Relaxed structures from a DFT study of CH3CH2CHC adsorbed on Pt(111)

They can include metastable forms and reference structures, such as a clean host or a free molecule. Learned potentials proposed many of the starting structures, and made any amorphous part.

A slab (C4H6Pt76), relaxed in rev-vdW-DF2 with the first 38 atoms held:
86
Lattice="12.1874 0 0 -6.0937 10.5546 0 0 0 25" pbc="T T F"
Pt 0 0 6
Pt 4.811 0.555 6
Pt 9.622 1.111 6
Pt 2.245 1.667 6
Pt 7.056 2.222 6
Pt -0.321 2.777 6
Pt 4.49 3.333 6
Pt 9.301 3.889 6
Pt 1.924 4.444 6
Pt 6.735 5 6
Pt -0.641 5.555 6
Pt 4.169 6.111 6
Pt -3.207 6.666 6
Pt 1.604 7.222 6
Pt 6.414 7.777 6
Pt -0.962 8.333 6
Pt 3.849 8.888 6
Pt -3.528 9.444 6
Pt 1.283 9.999 6
Pt 3.207 0.37 8.283
Pt 8.018 0.926 8.283
Pt 0.641 1.481 8.283
Pt 5.452 2.037 8.283
Pt 10.263 2.592 8.283
Pt 2.886 3.148 8.283
Pt 7.697 3.703 8.283
Pt 0.321 4.259 8.283
Pt 5.132 4.814 8.283
Pt -2.245 5.37 8.283
Pt 2.566 5.925 8.283
Pt 7.377 6.481 8.283
Pt 0 7.036 8.283
Pt 4.811 7.592 8.283
Pt -2.566 8.147 8.283
Pt 2.245 8.703 8.283
Pt -5.132 9.258 8.283
Pt -0.321 9.814 8.283
Pt 4.49 10.369 8.283
Pt 1.6 0.201 10.535
Pt 6.411 0.737 10.536
Pt 11.228 1.311 10.538
Pt 3.846 1.857 10.539
Pt 8.654 2.413 10.534
Pt 6.087 3.525 10.537
Pt -1.283 4.08 10.533
Pt 8.326 5.192 10.537
Pt -1.605 6.857 10.538
Pt -4.185 7.963 10.533
Pt 5.447 9.08 10.535
Pt -1.923 9.629 10.532
Pt 2.881 10.185 10.538
Pt 1.295 2.995 10.57
Pt 3.524 4.638 10.57
Pt 0.976 5.742 10.578
Pt 5.742 6.298 10.568
Pt 3.205 7.398 10.579
Pt 0.659 8.495 10.598
Pt -0.006 0.023 12.83
Pt 4.796 0.572 12.841
Pt 9.617 1.153 12.831
Pt 2.239 1.658 12.838
Pt 7.061 2.258 12.835
Pt -0.328 2.793 12.836
Pt 4.521 3.302 12.832
Pt 9.297 3.909 12.828
Pt 6.75 5.011 12.841
Pt -0.686 5.57 12.81
Pt -3.228 6.692 12.836
Pt 6.41 7.799 12.837
Pt -1.032 8.383 12.846
Pt 3.858 8.952 12.815
Pt -3.552 9.457 12.825
Pt 1.266 10.092 12.847
Pt 1.907 4.379 12.958
Pt 4.24 6.121 12.953
Pt 1.497 7.388 12.952
C 2.572 5.92 14.005
C 2.007 6.723 15.023
H 0.259 5.533 15.387
H 2.663 7.493 15.451
H -0.524 7.929 15.49
C 0.861 6.303 15.904
C -0.015 7.469 16.355
H 1.31 5.811 16.789
H 0.581 8.253 16.847
H -0.785 7.126 17.06

A slab (C4H6Pt76), relaxed in rev-vdW-DF2 with the first 38 atoms held:
86
Lattice="12.1874 0 0 -6.0937 10.5546 0 0 0 25" pbc="T T F"
Pt 0 0 6
Pt 4.811 0.555 6
Pt 9.622 1.111 6
Pt 2.245 1.667 6
Pt 7.056 2.222 6
Pt -0.321 2.777 6
Pt 4.49 3.333 6
Pt 9.301 3.889 6
Pt 1.924 4.444 6
Pt 6.735 5 6
Pt -0.641 5.555 6
Pt 4.169 6.111 6
Pt -3.207 6.666 6
Pt 1.604 7.222 6
Pt 6.414 7.777 6
Pt -0.962 8.333 6
Pt 3.849 8.888 6
Pt -3.528 9.444 6
Pt 1.283 9.999 6
Pt 3.207 0.37 8.283
Pt 8.018 0.926 8.283
Pt 0.641 1.481 8.283
Pt 5.452 2.037 8.283
Pt 10.263 2.592 8.283
Pt 2.886 3.148 8.283
Pt 7.697 3.703 8.283
Pt 0.321 4.259 8.283
Pt 5.132 4.814 8.283
Pt -2.245 5.37 8.283
Pt 2.566 5.925 8.283
Pt 7.377 6.481 8.283
Pt 0 7.036 8.283
Pt 4.811 7.592 8.283
Pt -2.566 8.147 8.283
Pt 2.245 8.703 8.283
Pt -5.132 9.258 8.283
Pt -0.321 9.814 8.283
Pt 4.49 10.369 8.283
Pt 1.606 0.195 10.535
Pt 11.214 1.304 10.537
Pt 1.283 2.97 10.539
Pt -1.297 4.075 10.532
Pt 8.334 5.192 10.535
Pt 0.964 5.742 10.532
Pt 5.769 6.297 10.538
Pt -1.606 6.868 10.534
Pt 3.205 7.404 10.534
Pt -4.166 7.978 10.538
Pt 0.64 8.524 10.539
Pt 5.449 9.081 10.534
Pt 2.881 10.191 10.537
Pt 6.412 0.749 10.569
Pt 3.862 1.852 10.578
Pt 8.63 2.41 10.568
Pt 6.09 3.509 10.582
Pt 3.545 4.605 10.601
Pt -1.912 9.66 10.567
Pt 0.001 0.022 12.828
Pt 9.645 1.121 12.841
Pt 2.201 1.687 12.817
Pt -0.339 2.805 12.836
Pt 9.302 3.912 12.838
Pt 1.851 4.497 12.848
Pt 6.746 5.062 12.812
Pt -0.665 5.572 12.824
Pt 4.153 6.202 12.846
Pt -3.21 6.692 12.83
Pt 1.592 7.239 12.84
Pt 6.412 7.821 12.831
Pt -0.966 8.329 12.838
Pt 3.858 8.923 12.835
Pt -3.532 9.463 12.836
Pt 1.317 9.968 12.831
Pt 4.799 0.498 12.952
Pt 7.142 2.232 12.951
Pt 4.371 3.496 12.957
C 5.477 2.039 13.997
C 4.878 2.821 15.013
H 6.439 4.269 15.291
H 3.967 2.406 15.465
C 5.643 3.782 15.884
H 4.96 4.575 16.227
H 6.979 2.286 16.739
C 6.261 3.045 17.081
H 5.49 2.542 17.683
H 6.791 3.755 17.731

A slab (C4H6Pt76), relaxed in rev-vdW-DF2 with the first 38 atoms held:
86
Lattice="12.1874 0 0 -6.0937 10.5546 0 0 0 25" pbc="T T F"
Pt 0 0 6
Pt 4.811 0.555 6
Pt 9.622 1.111 6
Pt 2.245 1.667 6
Pt 7.056 2.222 6
Pt -0.321 2.777 6
Pt 4.49 3.333 6
Pt 9.301 3.889 6
Pt 1.924 4.444 6
Pt 6.735 5 6
Pt -0.641 5.555 6
Pt 4.169 6.111 6
Pt -3.207 6.666 6
Pt 1.604 7.222 6
Pt 6.414 7.777 6
Pt -0.962 8.333 6
Pt 3.849 8.888 6
Pt -3.528 9.444 6
Pt 1.283 9.999 6
Pt 3.207 0.37 8.283
Pt 8.018 0.926 8.283
Pt 0.641 1.481 8.283
Pt 5.452 2.037 8.283
Pt 10.263 2.592 8.283
Pt 2.886 3.148 8.283
Pt 7.697 3.703 8.283
Pt 0.321 4.259 8.283
Pt 5.132 4.814 8.283
Pt -2.245 5.37 8.283
Pt 2.566 5.925 8.283
Pt 7.377 6.481 8.283
Pt 0 7.036 8.283
Pt 4.811 7.592 8.283
Pt -2.566 8.147 8.283
Pt 2.245 8.703 8.283
Pt -5.132 9.258 8.283
Pt -0.321 9.814 8.283
Pt 4.49 10.369 8.283
Pt 6.401 0.752 10.537
Pt 8.66 2.418 10.537
Pt 6.08 3.522 10.529
Pt 3.521 4.638 10.534
Pt 8.344 5.188 10.532
Pt 0.958 5.744 10.537
Pt 5.773 6.313 10.533
Pt -1.605 6.85 10.535
Pt 3.21 7.425 10.537
Pt -4.169 7.97 10.54
Pt 0.637 8.528 10.534
Pt -1.929 9.638 10.537
Pt 2.888 10.195 10.534
Pt 1.603 0.195 10.568
Pt 11.24 1.3 10.578
Pt 3.812 1.855 10.575
Pt 1.279 2.954 10.584
Pt -1.261 4.05 10.605
Pt 5.464 9.104 10.564
Pt 4.831 0.571 12.843
Pt 9.576 1.135 12.811
Pt 7.039 2.255 12.835
Pt 4.495 3.358 12.83
Pt 9.232 3.945 12.85
Pt 1.935 4.517 12.81
Pt 6.715 5.021 12.823
Pt -0.66 5.651 12.847
Pt 4.172 6.145 12.825
Pt -3.218 6.688 12.842
Pt 1.603 7.275 12.83
Pt 6.413 7.778 12.837
Pt -0.952 8.374 12.836
Pt 3.847 8.915 12.834
Pt -3.491 9.417 12.834
Pt 1.284 10.027 12.829
Pt 6.09 10.502 12.937
Pt 2.321 1.681 12.972
Pt -0.435 2.943 12.972
C 0.653 1.483 14.018
C -0.039 2.173 15.042
H 1.909 4.388 15.084
H 11.2 1.702 15.336
H 2.66 2.917 15.758
C 1.891 3.679 15.943
C 0.512 3.07 16.123
H -0.238 3.856 16.315
H 2.175 4.259 16.833
H 0.512 2.444 17.038
